Relaxed surfaces of CsK2LuNb2O8 (P-3)

Miller indices refer to the conventional cell with roughly a = 6.1 Å, c = 7.8 Å. A slab's termination, or an adsorbate's site, needn't be the most stable one. Unless it was free, the lattice is the bulk crystal's, which may come from another functional.

A (0001) slab (4 Cs, 8 K, 4 Lu, 8 Nb and 32 O atoms), relaxed in r2SCAN:
56
Lattice="6.1119 0 0 0 10.5862 0 0 0 31.9809" pbc="T T F"
Cs 6.041 10.545 8.129
O 6.023 7.575 8.377
O 3.126 1.319 8.453
Nb 0.042 7.167 10.103
Nb 3.004 1.664 10.202
K 6.095 3.69 10.62
O 1.498 6.085 10.59
O 3.299 3.449 10.702
K 3.08 8.692 10.743
O 1.288 1.162 10.789
O 4.616 6.356 10.806
O 4.306 0.608 11.033
O 0.259 8.818 10.954
Lu 3.057 5.288 11.92
Lu 6.105 0.021 12.197
O 1.507 4.294 13.198
O 2.889 7.122 13.248
O 4.622 4.492 13.313
O 1.706 9.899 13.414
O 5.942 1.791 13.493
K 6.105 7.057 13.516
O 4.702 9.507 13.51
K 3.06 1.787 13.611
Nb 6.091 3.577 14.011
Nb 3.07 8.798 14.079
O 0.048 3.727 15.801
Cs 2.996 5.34 15.913
O 3.01 8.663 15.866
O 0.046 7.216 16.114
Cs 0.06 10.539 16.068
O 3.008 1.566 16.18
Nb 6.098 7.081 17.902
Nb 3.077 1.716 17.97
K 6.108 3.506 18.37
O 3.226 3.502 18.488
O 4.466 6.372 18.471
K 3.063 8.822 18.465
O 1.35 5.98 18.567
O 4.546 0.801 18.668
O 0.167 8.757 18.733
O 1.549 0.999 18.783
Lu 3.063 5.272 19.784
Lu 6.111 0.006 20.061
O 4.861 4.685 20.948
O 2.797 7.062 21.026
O 1.768 4.131 21.192
K 6.088 7.187 21.238
O 4.552 9.524 21.175
O 5.868 1.844 21.279
K 3.073 1.603 21.361
O 1.558 9.794 21.391
Nb 0.052 3.629 21.779
Nb 3.014 8.712 21.878
O 6.042 3.974 23.528
O 3.145 8.304 23.604
Cs 3.127 5.334 23.852

A (0001) slab (2 Cs, 4 K, 2 Lu, 4 Nb and 16 O atoms), relaxed in r2SCAN with the first 13 atoms held:
28
Lattice="6.1119 0 0 -3.056 5.2931 0 0 0 31.8624" pbc="T T F"
O -0.078 1.794 13.385
O 1.542 4.329 13.385
O -1.464 4.464 13.385
K 3.056 1.764 13.52
Nb 0 3.529 14.076
O 0 3.529 15.872
Cs 0 0 15.99
O 3.056 1.764 16.109
Nb 3.056 1.764 17.905
K 0 3.529 18.461
O 4.52 0.83 18.596
O 1.514 0.964 18.596
O 3.134 3.5 18.596
Cs 0 0 8.217
O 3.056 1.764 8.31
Nb 3.056 1.764 10.111
O 4.523 0.786 10.737
O 1.475 0.983 10.737
O 3.17 3.524 10.737
K 0 3.529 10.925
Lu 0 0 12.19
Lu 0 0 20.017
O -0.433 1.813 21.13
O 1.702 4.011 21.13
O -1.269 4.761 21.13
Nb 0 3.529 21.767
K 3.056 1.764 22.368
O 0 3.529 23.53

A (01-12) slab (4 Cs, 8 K, 4 Lu, 8 Nb and 32 O atoms), relaxed in r2SCAN:
56
Lattice="6.1119 0 0 0 13.1497 0 0 0 29.7952" pbc="T T F"
O 3.297 6.294 8.688
O 2.942 11.744 9.251
K 0.16 11.806 9.298
O 1.365 3.984 9.473
Nb 2.974 4.916 9.761
O 4.478 3.82 10.001
Cs 3.09 8.935 10.149
O 4.817 0.764 10.304
Lu 0.056 2.473 10.283
O 1.664 1.009 10.522
Nb 3.162 13 10.538
K 6.016 5.92 11.001
O 0.033 9.901 11.171
O 2.73 5.713 11.448
O 3.202 12.131 12.134
O 0.171 3.061 12.312
K 3.067 2.902 12.403
O 4.726 7.815 12.769
Nb 0.014 9.053 12.769
O 1.634 8.16 12.991
Cs 0.058 0.019 13.186
Lu 3.039 6.514 13.45
O 4.518 4.934 13.903
Nb 6.108 3.964 13.962
O 1.397 5.185 14.132
K 3.088 10.401 14.085
O 5.914 10.204 14.222
O 3.06 1.478 14.497
O 6.107 2.784 15.299
O 3.254 7.207 15.573
K 6.08 7.01 15.71
O 1.659 12.226 15.663
Nb 3.06 0.297 15.834
O 4.65 12.477 15.892
Lu 0.017 10.897 16.346
Cs 2.998 4.242 16.61
O 1.422 9.251 16.804
Nb 3.042 8.358 17.027
O 4.442 9.596 17.026
K 6.101 1.359 17.392
O 2.885 1.2 17.484
O 5.966 5.279 17.661
O 0.326 11.698 18.348
O 3.023 7.51 18.625
K 3.152 11.491 18.794
O 1.392 3.253 19.273
Nb 6.006 4.41 19.257
Lu 3 1.788 19.512
O 4.351 3.497 19.492
Cs 6.078 8.476 19.647
O 4.689 0.441 19.794
Nb 0.082 12.495 20.034
O 1.691 0.277 20.322
K 2.896 5.605 20.497
O 0.114 5.667 20.544
O 5.871 11.117 21.108

A (01-11) slab (6 Cs, 12 K, 6 Lu, 12 Nb and 48 O atoms), relaxed in r2SCAN:
84
Lattice="9.9097 0 0 3.7696 11.6281 0 0 0 29.5198" pbc="T T F"
K 3.651 1.899 8.223
O 4.756 4.449 8.182
K 5.729 8.222 8.368
O 6.588 10.754 8.407
Cs 2.164 5.717 8.488
O 1.815 2.926 9.712
O 3.539 8.401 9.69
Nb 5.478 4.717 9.823
O 6.8 6.1 9.797
Nb 7.343 10.658 10.04
O 4.981 0.311 10.08
O 7.885 8.86 10.345
O 8.938 1.87 10.403
O 9.641 4.902 10.384
O 10.666 7.676 10.387
O 11.533 10.673 10.408
O 6.165 3.085 10.481
Lu 6.936 1.054 10.562
Lu 8.655 6.855 10.569
Nb 10.242 3.162 10.701
Nb 12.042 8.911 10.687
O 4.109 5.262 10.885
O 6.144 11.085 11.332
K 3.829 11.622 12.259
K 1.999 5.807 12.416
Cs 5.541 7.857 12.391
Cs 3.815 2.144 12.455
O 10.647 3.084 12.537
O 12.45 8.798 12.518
O 8.451 6.74 12.649
O 6.855 0.963 12.652
K 7.609 3.901 12.739
K 9.481 9.804 12.73
O 5.51 4.707 13.954
O 7.466 10.299 14.193
Nb 7.19 0.882 14.5
Nb 9.012 6.657 14.452
O 1.819 1.054 14.634
O 3.599 6.86 14.716
O 10.476 7.785 14.698
O 4.517 9.82 14.686
O 8.677 1.965 14.834
Lu 10.649 2.97 14.761
O 2.718 4 14.822
O 9.595 4.925 14.804
Lu 12.454 8.815 14.758
O 11.374 10.731 14.886
Nb 6.004 10.904 15.02
Nb 4.182 5.129 15.068
O 5.727 1.486 15.326
O 7.684 7.079 15.566
K 3.713 1.982 16.789
K 5.585 7.884 16.78
O 4.742 5.045 16.871
O 6.339 10.823 16.867
O 10.653 2.988 17.001
O 12.456 8.702 16.983
Cs 7.652 3.929 17.129
K 11.194 5.979 17.104
Cs 9.378 9.641 17.065
K 9.365 0.163 17.261
O 7.049 0.701 18.188
O 9.085 6.524 18.635
Nb 1.152 2.874 18.833
Nb 2.951 8.623 18.819
Lu 4.538 4.931 18.951
O 7.028 8.701 19.039
Lu 6.257 10.732 18.958
O 1.661 1.113 19.112
O 2.528 4.11 19.132
O 3.553 6.884 19.136
O 4.255 9.916 19.117
O 5.309 2.926 19.175
O 8.213 11.475 19.44
Nb 5.851 1.127 19.48
O 6.393 5.685 19.723
Nb 7.715 7.069 19.697
O 9.654 3.384 19.83
O 11.379 8.86 19.808
Cs 11.029 6.069 21.032
O 6.606 1.032 21.113
K 7.465 3.564 21.151
O 8.437 7.336 21.338
K 9.543 9.886 21.297
